Computed properties of CdScAu (P-62m)

This crystal was built from MgScAu (P-62m; itself a constructed crystal) by replacing Mg by Cd.

How was it computed?
r2SCAN: meta-GGA DFT (our DFT code), gave the structure
HSE06: hybrid DFT (our DFT code), relaxed for itself
PBEsol: plane-wave DFT (our DFT code), relaxed for itself
PET-OMat-S: machine-learned potential, relaxed for itself

Computing times, on virtual CPUs of a shared AMD EPYC server
Method | k-points | One run
r2SCAN (our DFT code) | 5×5×8 | 72 s on 1 CPU
r2SCAN (VASP) | 5×5×8 | not given
PBEsol (our DFT code) | 5×5×8 | 33 s on 1 CPU
r2SCAN-L (VASP) | 5×5×8 | not given
r2SCAN+SOC (our DFT code) | 5×5×8 | 88 s on 2 CPUs
HSE06 (our DFT code) | 5×5×8 | 75 s on 8 CPUs
PET-OMat-S | n/a | under 1 s on 1 CPU
One run is the wall time to compute the 9-atom cell from scratch, at fixed geometry with those k-points, plus any analysis of its bands, orbitals and charges, which differs between methods.

HSE06 tends to make a metal's bands too wide and its moments too large, so a GGA is often nearer to measurement. The density of states is a broadened average over interpolated bands, and can be 20% or more from the value at the Fermi level itself.

Where are the atoms?
The crystal is hexagonal (P-62m). Its primitive cell in extended XYZ format, in Å:
9
Lattice="-3.885 0 6.729 7.7699 0 0 0 3.441 0" pbc="T T T"
Cd -2.798 1.72 4.846
Cd 1.087 1.72 1.883
Cd 5.596 1.72 0
Sc -1.532 0 2.653
Sc 2.353 0 4.076
Sc 3.064 0 0
Au 0 0 0
Au 3.885 1.72 2.243
Au 0 1.72 4.486

What does the calculation predict?
Property | r2SCAN | HSE06 | PBEsol | PET-OMat-S
Formation energy (eV/atom) | −0.615 | −0.592 | −0.589 | −0.569
Volume per atom (Å³) | 19.99 | 20.15 | 19.40 | 20.58
Bulk modulus (GPa) | n/a | n/a | n/a | 88
Density of states at E_F (states/eV per atom) | 0.70 | 0.58 | 0.69 | n/a
Highest phonon at Γ (cm⁻¹) | n/a | n/a | 204 | 189

It has no band gap in r2SCAN. It has none in HSE06 either.

What is known of its stability?
At 0 K, PBEsol finds no imaginary vibration at the zone centre.